Relaxed structures: Pnma GeSe(100) on Fm-3m Li3Sb(110)

5 cells of GeSe(100) on 3 of Li3Sb(110), with [001] along [1-10]; the film is strained by +3.4% and +0.9% in the plane and −0.9% along its normal. The learned potential PET-MAD placed the film on the substrate, for up to three pairs of terminations. DFT then relaxed up to 6 Å on each side of the interface, with the rest of the substrate held and the rest of the film rigid, and the same atoms of each slab alone.

The strained slab of Pnma GeSe(100) alone (50 Ge and 50 Se atoms), relaxed in r2SCAN+rVV10:
100
Lattice="4.6144 0 0 0 19.5771 0 0 0 38.4" pbc="T T F"
Ge 4.479 0.652 7.009
Ge 4.479 4.567 7.009
Ge 4.479 8.482 7.01
Ge 4.478 12.398 7.009
Ge 4.477 16.314 7.009
Se 1.555 2.61 7.21
Se 1.555 6.524 7.21
Se 1.555 10.44 7.21
Se 1.554 14.356 7.211
Se 1.554 18.271 7.211
Se 3.87 0.651 9.456
Se 3.872 4.567 9.456
Se 3.871 8.482 9.456
Se 3.87 12.398 9.456
Se 3.871 16.313 9.456
Ge 2.18 2.61 9.676
Ge 2.18 6.524 9.676
Ge 2.18 10.44 9.676
Ge 2.18 14.356 9.676
Ge 2.18 18.271 9.676
Ge 1.081 0.657 12.421
Ge 1.081 4.572 12.421
Ge 1.081 8.488 12.421
Ge 1.081 12.403 12.421
Ge 1.081 16.319 12.421
Se 4.024 2.606 12.702
Se 4.024 6.522 12.702
Se 4.024 10.437 12.702
Se 4.024 14.353 12.702
Se 4.024 18.268 12.702
Se 1.718 0.646 14.894
Se 1.718 4.561 14.894
Se 1.718 8.477 14.894
Se 1.718 12.392 14.894
Se 1.718 16.307 14.894
Ge 3.389 2.611 15.176
Ge 3.389 6.526 15.176
Ge 3.389 10.441 15.176
Ge 3.389 14.357 15.176
Ge 3.389 18.272 15.176
Ge 4.513 0.637 17.823
Ge 4.513 4.552 17.823
Ge 4.513 8.468 17.823
Ge 4.513 12.383 17.823
Ge 4.513 16.299 17.823
Se 1.568 2.603 18.103
Se 1.568 6.519 18.103
Se 1.568 10.434 18.103
Se 1.568 14.35 18.103
Se 1.568 18.265 18.103
Se 3.873 0.645 20.295
Se 3.873 4.56 20.295
Se 3.873 8.475 20.295
Se 3.873 12.391 20.295
Se 3.873 16.306 20.295
Ge 2.202 2.593 20.577
Ge 2.202 6.509 20.577
Ge 2.202 10.424 20.577
Ge 2.202 14.34 20.577
Ge 2.202 18.255 20.577
Ge 1.081 0.657 23.227
Ge 1.081 4.572 23.227
Ge 1.081 8.488 23.227
Ge 1.081 12.403 23.227
Ge 1.081 16.319 23.227
Se 4.024 2.606 23.507
Se 4.024 6.522 23.507
Se 4.024 10.437 23.507
Se 4.024 14.353 23.507
Se 4.024 18.268 23.507
Se 1.718 0.646 25.699
Se 1.718 4.561 25.699
Se 1.718 8.477 25.699
Se 1.718 12.392 25.699
Se 1.718 16.307 25.699
Ge 3.389 2.611 25.982
Ge 3.389 6.526 25.982
Ge 3.389 10.441 25.982
Ge 3.389 14.357 25.982
Ge 3.389 18.272 25.982
Ge 4.503 0.649 28.753
Ge 4.503 4.564 28.753
Ge 4.503 8.48 28.753
Ge 4.503 12.395 28.753
Ge 4.503 16.311 28.753
Se 1.575 2.605 28.978
Se 1.575 6.521 28.978
Se 1.575 10.436 28.978
Se 1.575 14.352 28.978
Se 1.575 18.267 28.978
Se 3.872 0.646 31.206
Se 3.872 4.562 31.206
Se 3.872 8.477 31.206
Se 3.872 12.392 31.206
Se 3.872 16.308 31.206
Ge 2.178 2.603 31.425
Ge 2.178 6.519 31.425
Ge 2.178 10.434 31.425
Ge 2.178 14.35 31.425
Ge 2.178 18.265 31.425
